Relaxed structures from a DFT study of these cases:
- interstitial N in NiSi (Pnma)
- a neutral Ni vacancy in NiSi (Pnma)
- N trapped at a vacancy of Ni in NiSi (Pnma)
- a neutral Si vacancy in NiSi (Pnma)
- N trapped at a vacancy of Si in NiSi (Pnma)
- N migration by the interstitial mechanism in NiSi (Pnma)

They can include metastable forms, forms that only their symmetry keeps from distorting, and reference structures, such as a clean host or a free molecule. Many lattices were held, and may come from another functional. Learned potentials proposed many of the starting structures, and made any amorphous part.

A supercell (1 N, 47 Ni and 48 Si atoms), relaxed in r2SCAN:
96
Lattice="0 0 -11.1441 0 -10.0322 -5.572 -10.2128 0 -5.572" pbc="T T T"
Si -9.306 -9.183 -19.026
Si -9.289 -5.829 -19.004
Ni -7.715 -7.522 -18.442
Ni -5.17 -7.5 -17.775
Si -6.74 -9.191 -17.194
Si -6.768 -5.827 -17.188
Si -3.456 -7.511 -16.272
Si -8.559 -4.151 -16.25
Si -9.051 -0.837 -16.348
Si -8.57 -7.528 -16.231
Ni -5.033 -9.16 -15.694
Ni -10.159 -5.834 -15.652
Ni -5.083 -5.847 -15.666
Ni -10.174 -9.233 -15.597
Ni 0 -9.071 -15.594
Ni -7.685 -2.369 -15.079
Ni -7.606 -9.198 -15.003
Ni -2.495 -9.176 -14.989
Ni -7.621 -5.853 -14.981
Ni -2.525 -5.843 -14.976
Si -6.021 -7.53 -14.398
Si -6.071 -4.151 -14.415
Si -6.015 -0.835 -14.395
Si -0.921 -7.458 -14.326
Si -4.157 -9.171 -13.475
Si -4.214 -5.854 -13.478
Si -9.304 -2.526 -13.455
Si -4.217 -2.528 -13.454
Si -9.284 -9.279 -13.44
Si -9.284 -5.879 -13.434
Ni -7.704 -7.586 -12.878
Ni -2.596 -7.496 -12.853
Ni -7.713 -4.185 -12.871
Ni -2.614 -4.203 -12.886
Ni -7.717 -0.842 -12.89
Ni -2.591 -0.833 -12.861
Ni -5.151 -7.518 -12.202
Ni -0.033 -7.519 -12.152
Ni -5.17 -4.206 -12.203
Ni -0.033 -4.104 -12.21
Ni -5.137 -0.833 -12.2
Si -6.692 -9.213 -11.62
Si -1.633 -9.19 -11.599
Si -6.77 -5.878 -11.614
Si -1.615 -5.825 -11.599
Si -6.739 -2.514 -11.62
Si -1.633 -2.509 -11.621
Si -8.562 -7.558 -10.674
Si -3.484 -7.503 -10.691
Si -8.563 -4.178 -10.658
Si -3.461 -4.197 -10.7
Si -8.554 -0.838 -10.692
Si -3.443 -0.837 -10.676
Ni -5.069 -9.195 -10.085
Ni -10.158 -5.864 -10.078
Ni -5.084 -5.862 -10.093
Ni -5.033 -2.543 -10.122
Ni 0 -2.643 -10.025
Ni -10.172 -2.477 -10.024
Ni -7.685 -9.334 -9.501
Ni -2.543 -9.13 -9.409
Ni -7.623 -5.854 -9.406
Ni -2.526 -5.859 -9.403
Ni -7.606 -2.501 -9.428
Ni -2.496 -2.529 -9.419
Si -5.892 -0.833 -8.927
Si -0.907 -0.838 -8.885
Si -6.073 -7.553 -8.841
Si -0.909 -7.505 -8.817
Si -6.022 -4.171 -8.829
Si -0.92 -4.245 -8.75
Si -4.218 -9.178 -7.885
Si -4.216 -5.854 -7.907
Si -4.161 -2.536 -7.904
Si -9.28 -2.427 -7.865
Ni -7.412 -0.828 -7.402
Ni -2.611 -7.503 -7.316
Ni -2.597 -4.212 -7.281
Ni -7.703 -4.125 -7.308
Ni -2.569 -0.841 -7.309
N -9.297 -0.837 -6.987
Ni -0.031 -7.595 -6.638
Ni -5.151 -4.184 -6.629
Ni -0.032 -4.186 -6.58
Ni -5.073 -0.834 -6.647
Ni -0.047 -0.835 -6.626
Si -6.694 -2.485 -6.055
Si -1.63 -9.191 -6.046
Si -1.616 -5.878 -6.024
Si -1.63 -2.515 -6.026
Si -3.485 -4.202 -5.117
Si -3.448 -0.839 -5.087
Ni -5.073 -2.51 -4.513
Ni -2.543 -2.572 -3.836
Si -1.12 -0.836 -3.394
Si -0.912 -4.193 -3.241

A supercell (1 N, 48 Ni and 47 Si atoms), relaxed in r2SCAN:
96
Lattice="0 0 -11.1441 0 -10.0322 -5.572 -10.2128 0 -5.572" pbc="T T T"
Ni -10.156 -9.174 -21.172
Si -9.301 -9.174 -19.007
Si -9.302 -5.793 -19.038
Ni -7.697 -7.501 -18.44
Ni -5.144 -7.551 -17.77
Si -6.758 -9.201 -17.185
Si -6.744 -5.832 -17.197
Si -1.642 -9.163 -17.102
Si -8.585 -7.521 -16.259
Si -8.576 -4.179 -16.254
Si -3.477 -7.518 -16.237
Si -8.508 -0.841 -16.147
Ni -10.128 -9.152 -15.785
Ni -5.081 -9.222 -15.66
Ni -10.17 -5.859 -15.674
Ni -5.077 -5.87 -15.662
Ni -10.159 -2.536 -15.599
Ni -7.663 -9.237 -14.975
Ni -2.52 -9.188 -14.967
Ni -7.621 -5.87 -14.987
Ni -2.512 -5.828 -14.987
Ni -7.606 -2.543 -14.943
Si -6.043 -7.55 -14.395
Si -0.914 -7.496 -14.391
Si -6.003 -4.186 -14.388
Si -6.011 -0.834 -14.376
Si -9.508 -9.403 -13.59
Si -4.195 -9.196 -13.459
Si -9.3 -5.909 -13.466
Si -4.194 -5.841 -13.463
Si -4.14 -2.466 -13.462
Si -9.302 -2.533 -13.433
Ni -7.716 -7.574 -12.868
Ni -2.597 -7.505 -12.877
Ni -7.695 -4.204 -12.87
Ni -2.58 -4.148 -12.878
Ni -7.712 -0.837 -12.89
Ni -5.156 -7.524 -12.202
Ni -0.042 -7.467 -12.231
Ni -5.141 -4.155 -12.199
Ni -0.027 -4.069 -12.233
Ni -5.138 -0.838 -12.189
Si -6.745 -9.209 -11.585
Si -1.646 -9.193 -11.616
Si -6.75 -5.871 -11.621
Si -1.622 -5.82 -11.628
Si -6.759 -2.501 -11.613
Si -1.645 -2.543 -11.531
Si -8.58 -7.527 -10.679
Si -3.483 -7.515 -10.695
Si -8.58 -4.188 -10.69
Si -3.477 -4.193 -10.662
Si -8.594 -0.837 -10.726
Si -3.435 -0.837 -10.714
Ni -10.124 -2.562 -10.224
Ni -5.063 -9.204 -10.084
Ni -10.172 -5.841 -10.1
Ni -5.078 -5.839 -10.089
Ni -5.08 -2.487 -10.089
Ni -7.605 -9.165 -9.372
Ni -2.524 -9.13 -9.448
Ni -2.514 -5.881 -9.413
Ni -7.621 -5.837 -9.412
Ni -7.662 -2.463 -9.404
Ni -2.521 -2.515 -9.395
Si -0.894 -7.565 -8.856
Si -6.006 -7.519 -8.814
Si -6.046 -4.152 -8.825
Si -0.916 -4.21 -8.815
Si -6.032 -0.835 -8.78
Si -0.914 -0.836 -8.811
Si -9.516 -2.289 -8.033
Si -4.142 -9.245 -7.889
Si -4.192 -5.869 -7.887
Si -4.195 -2.508 -7.886
Ni -2.58 -7.561 -7.306
Ni -2.601 -4.198 -7.305
Ni -7.712 -4.135 -7.297
Ni -7.719 -0.836 -7.263
Ni -2.606 -0.835 -7.32
Ni -0.029 -7.626 -6.659
Ni -0.043 -4.238 -6.66
Ni -5.153 -4.176 -6.63
Ni -5.121 -0.833 -6.597
Ni -0.059 -0.836 -6.637
Si -1.625 -5.884 -6.056
Si -6.743 -2.494 -6.015
Si -1.65 -2.509 -6.045
Si -3.482 -4.194 -5.122
Si -3.415 -0.836 -5.068
Ni -5.063 -2.501 -4.51
Ni -2.522 -2.576 -3.876
Si -0.892 -4.134 -3.282
N -0.454 -0.821 -2.644
Ni -2.33 -0.835 -1.792
Ni -0.039 -0.844 -0.763

A supercell (1 N, 48 Ni and 47 Si atoms), relaxed in r2SCAN:
96
Lattice="0 0 -11.1441 0 -10.0322 -5.572 -10.2128 0 -5.572" pbc="T T T"
Ni -10.176 -9.176 -21.196
Si -9.289 -5.794 -19.07
Si -9.314 -9.186 -18.98
Ni -7.695 -7.508 -18.471
Ni -5.15 -7.537 -17.764
Si -6.768 -9.2 -17.185
Si -6.733 -5.833 -17.208
Si -8.563 -7.473 -16.3
Si -8.551 -4.189 -16.27
Si -3.489 -7.526 -16.198
Si -8.581 -0.847 -16.198
Ni -9.952 -9.256 -16.146
Ni -5.077 -9.213 -15.665
Ni -5.08 -5.861 -15.655
Ni -10.175 -5.818 -15.673
Ni -10.177 -2.577 -15.664
Ni -7.643 -9.207 -14.999
Ni -2.502 -9.205 -14.978
Ni -7.611 -5.867 -14.99
Ni -2.527 -5.815 -14.967
Ni -7.604 -2.528 -14.99
Si -6.04 -7.553 -14.39
Si -0.916 -7.485 -14.415
Si -6.007 -4.174 -14.405
Si -6.024 -0.834 -14.391
Si -4.184 -9.216 -13.476
Si -9.261 -5.869 -13.458
Si -4.215 -5.861 -13.459
Si -9.294 -2.572 -13.503
Si -4.174 -2.476 -13.471
Si -9.45 -9.289 -13.444
Ni -7.751 -7.605 -12.882
Ni -2.6 -7.498 -12.901
Ni -7.686 -4.199 -12.885
Ni -2.605 -4.163 -12.88
Ni -7.706 -0.861 -12.896
Ni -2.583 -0.818 -12.849
Ni -0.042 -7.422 -12.264
Ni -5.144 -7.557 -12.194
Ni -5.151 -4.175 -12.207
Ni -0.034 -4.161 -12.2
Ni -5.168 -0.837 -12.19
Si -1.647 -9.209 -11.706
Si -6.747 -9.213 -11.575
Si -6.742 -5.888 -11.632
Si -1.641 -5.829 -11.626
Si -6.74 -2.517 -11.615
Si -1.628 -2.489 -11.647
Si -3.436 -7.569 -10.686
Si -8.568 -7.518 -10.651
Si -8.571 -4.186 -10.697
Si -3.473 -4.18 -10.69
Si -8.551 -0.934 -10.715
Si -3.463 -0.829 -10.7
Ni -5.037 -9.21 -10.083
Ni -5.061 -5.868 -10.098
Ni -10.175 -5.795 -10.078
Ni -10.118 -2.549 -10.134
Ni -5.066 -2.499 -10.092
Ni -2.47 -9.251 -9.397
Ni -7.636 -9.192 -9.38
Ni -2.539 -5.877 -9.427
Ni -7.602 -5.835 -9.425
Ni -7.619 -2.527 -9.398
Ni -2.522 -2.509 -9.435
N -0.59 -8.975 -8.957
Si -0.901 -0.869 -8.861
Si -6.009 -7.536 -8.826
Si -6.015 -4.174 -8.832
Si -0.942 -4.187 -8.816
Si -6.044 -0.83 -8.808
Si -0.942 -7.303 -8.672
Si -4.176 -9.224 -7.882
Si -4.219 -5.852 -7.891
Si -4.197 -2.498 -7.903
Si -9.397 -2.434 -7.945
Ni -2.609 -4.18 -7.3
Ni -7.707 -4.138 -7.318
Ni -2.588 -0.872 -7.328
Ni -7.75 -0.819 -7.305
Ni -2.643 -7.484 -7.228
Ni -0.028 -0.934 -6.716
Ni -5.15 -4.161 -6.632
Ni -0.043 -4.221 -6.645
Ni -5.133 -0.826 -6.604
Ni -0.055 -7.446 -6.529
Si -1.606 -9.207 -6.035
Si -1.668 -5.816 -5.985
Si -6.751 -2.481 -6.046
Si -1.623 -2.515 -6.006
Si -3.493 -4.16 -5.097
Si -3.413 -0.856 -5.079
Ni -5.076 -2.489 -4.525
Ni -2.514 -2.534 -3.849
Si -0.914 -4.113 -3.249
Ni -0.017 -0.884 -0.945

A supercell (1 N, 48 Ni and 47 Si atoms), relaxed in r2SCAN:
96
Lattice="0 0 -11.1441 0 -10.0322 -5.572 -10.2128 0 -5.572" pbc="T T T"
Ni -10.176 -9.188 -21.219
Si -9.305 -9.195 -19.028
Si -9.282 -5.832 -19.048
Ni -7.702 -7.531 -18.445
Ni -5.162 -7.51 -17.755
Si -6.748 -9.208 -17.173
Si -6.759 -5.835 -17.199
Si -8.579 -7.537 -16.249
Si -3.461 -7.521 -16.244
Si -8.562 -4.177 -16.246
Si -8.583 -0.839 -16.238
Ni -10.14 -9.154 -15.696
Ni -5.057 -9.206 -15.665
Ni -10.158 -5.864 -15.663
Ni -5.083 -5.863 -15.667
Ni -10.176 -2.521 -15.647
Ni -7.622 -9.214 -14.977
Ni -2.507 -9.208 -14.998
Ni -7.616 -5.863 -14.992
Ni -2.511 -5.839 -14.977
Ni -7.622 -2.504 -14.976
Si -6.033 -7.541 -14.4
Si -0.912 -7.508 -14.407
Si -6.033 -4.181 -14.403
Si -6.002 -0.834 -14.398
Si -9.371 -9.258 -13.497
Si -4.178 -9.198 -13.468
Si -9.282 -5.872 -13.473
Si -4.206 -5.85 -13.476
Si -4.212 -2.558 -13.455
Si -9.305 -2.509 -13.456
Ni -2.555 -0.836 -12.96
Ni -7.718 -7.569 -12.881
Ni -2.595 -7.497 -12.901
Ni -7.703 -4.174 -12.873
Ni -7.696 -0.837 -12.877
Ni -2.591 -4.202 -12.847
Ni -5.162 -7.526 -12.213
Ni -0.029 -7.483 -12.222
Ni -5.165 -4.2 -12.184
Ni -0.028 -4.187 -12.183
Ni -5.143 -0.836 -12.218
Si -6.748 -9.209 -11.602
Si -1.612 -9.137 -11.635
Si -6.766 -5.867 -11.624
Si -1.634 -5.851 -11.593
Si -6.749 -2.493 -11.602
Si -1.607 -2.486 -11.649
Si -8.565 -7.533 -10.675
Si -3.491 -7.486 -10.716
Si -8.579 -4.171 -10.677
Si -3.465 -4.186 -10.672
Si -8.613 -0.838 -10.664
Si -3.444 -0.837 -10.735
Ni -5.063 -9.195 -10.089
Ni -10.156 -5.843 -10.092
Ni -5.083 -5.846 -10.094
Ni -10.138 -2.55 -10.124
Ni -5.056 -2.499 -10.094
Ni -7.622 -9.2 -9.404
Ni -2.497 -9.012 -9.418
Ni -2.514 -5.864 -9.403
Ni -7.614 -5.842 -9.418
Ni -7.621 -2.491 -9.405
Ni -2.51 -2.495 -9.426
Si -6.032 -7.522 -8.827
Si -0.878 -7.527 -8.801
Si -6.03 -4.162 -8.828
Si -0.913 -4.195 -8.834
Si -6.014 -0.834 -8.803
Si -0.92 -0.837 -8.806
Si -4.215 -9.152 -7.888
Si -4.211 -5.857 -7.902
Si -9.37 -2.454 -7.927
Si -4.182 -2.505 -7.897
Ni -2.59 -7.506 -7.276
Ni -2.597 -4.208 -7.326
Ni -7.714 -4.137 -7.308
Ni -7.71 -0.837 -7.3
Ni -2.588 -0.84 -7.233
Ni -0.029 -7.518 -6.612
Ni -5.161 -4.174 -6.64
Ni -0.029 -4.214 -6.65
Ni -5.114 -0.83 -6.602
Ni -0.059 -0.834 -6.612
Si -1.603 -9.22 -6.077
Si -1.61 -2.564 -6.06
Si -1.632 -5.852 -6.021
Si -6.745 -2.491 -6.029
Si -3.494 -4.223 -5.143
Si -3.422 -0.84 -5.025
Ni -5.064 -2.506 -4.515
Ni -2.498 -2.7 -3.841
N -2.193 -0.84 -3.688
Si -0.876 -4.177 -3.228
Ni -0.016 -0.84 -1.01

A supercell (1 N, 48 Ni and 47 Si atoms), relaxed in r2SCAN:
96
Lattice="0 0 -11.1441 0 -10.0322 -5.572 -10.2128 0 -5.572" pbc="T T T"
Ni -10.186 -9.168 -21.253
Si -9.302 -9.138 -19.082
Si -9.283 -5.861 -19.073
Ni -7.679 -7.523 -18.468
Ni -5.14 -7.532 -17.773
Si -6.771 -9.197 -17.152
Si -6.732 -5.843 -17.207
Si -8.551 -7.507 -16.298
Si -3.462 -7.528 -16.259
Si -8.591 -4.186 -16.276
Si -8.575 -0.83 -16.226
Ni -10.124 -9.061 -15.753
Ni -5.054 -9.196 -15.662
Ni -10.179 -5.871 -15.714
Ni -5.076 -5.858 -15.665
Ni -10.178 -2.523 -15.64
Ni -7.612 -9.172 -14.979
Ni -2.509 -9.209 -15
Ni -7.606 -5.866 -15.015
Ni -2.534 -5.841 -14.99
Ni -7.648 -2.52 -14.971
Si -6.008 -7.534 -14.389
Si -0.938 -7.514 -14.41
Si -6.043 -4.192 -14.384
Si -6.073 -0.821 -14.364
Si -9.424 -9.271 -13.568
Si -4.149 -9.236 -13.453
Si -9.274 -5.934 -13.537
Si -4.203 -5.85 -13.461
Si -9.321 -2.516 -13.393
Si -4.28 -2.494 -13.379
Ni -7.707 -7.583 -12.893
Ni -2.607 -7.532 -12.879
Ni -7.714 -4.194 -12.877
Ni -2.61 -4.181 -12.861
Ni -2.575 -0.85 -12.874
Ni -7.745 -0.826 -12.844
Ni -10.207 -4.337 -12.277
Ni -0.042 -4.164 -12.281
Ni -5.137 -7.54 -12.199
Ni -0.048 -7.49 -12.239
Ni -5.179 -4.2 -12.174
Ni -5.199 -0.816 -12.162
Si -6.729 -9.198 -11.591
Si -1.649 -9.204 -11.582
Si -6.755 -5.881 -11.617
Si -1.663 -5.85 -11.623
Si -6.8 -2.496 -11.576
Si -1.614 -2.49 -11.64
Si -3.454 -7.557 -10.671
Si -8.576 -7.525 -10.705
Si -8.567 -4.22 -10.688
Si -3.473 -4.18 -10.673
Si -3.457 -0.839 -10.71
Si -8.697 -0.862 -10.562
Ni -5.069 -9.213 -10.08
Ni -10.171 -5.86 -10.108
Ni -5.05 -5.876 -10.09
Ni -5.061 -2.502 -10.091
Ni -7.617 -9.171 -9.413
Ni -2.496 -9.204 -9.407
Ni -7.586 -5.879 -9.414
Ni -2.511 -5.853 -9.414
Ni -7.624 -2.539 -9.405
Ni -2.494 -2.503 -9.416
Si -5.987 -7.536 -8.816
Si -0.936 -7.538 -8.844
Si -6.002 -4.187 -8.832
Si -0.909 -4.21 -8.839
Si -6.02 -0.827 -8.82
Si -0.909 -0.82 -8.829
Si -4.174 -9.232 -7.89
Si -4.163 -5.831 -7.876
Si -4.188 -2.502 -7.899
Si -9.252 -2.43 -7.831
Ni -2.601 -7.524 -7.306
Ni -7.709 -4.182 -7.327
Ni -7.689 -0.785 -7.296
Ni -2.537 -4.08 -7.233
Ni -2.537 -0.951 -7.213
Ni -0.044 -7.537 -6.652
Ni -0.025 -0.72 -6.664
Ni -5.15 -4.166 -6.636
Ni -5.119 -0.839 -6.61
Si -1.634 -9.213 -6.082
Si -1.654 -5.842 -6.041
Si -6.764 -2.493 -6.043
Si -1.231 -2.542 -5.952
Si -3.526 -4.173 -5.095
Si -3.469 -0.838 -5.05
Ni -5.127 -2.496 -4.492
N -0.944 -2.74 -4.233
Ni -2.752 -2.51 -3.779
Ni -0.447 -1.102 -3.454
Si -0.958 -4.217 -3.287
Ni -0.019 -0.806 -0.987
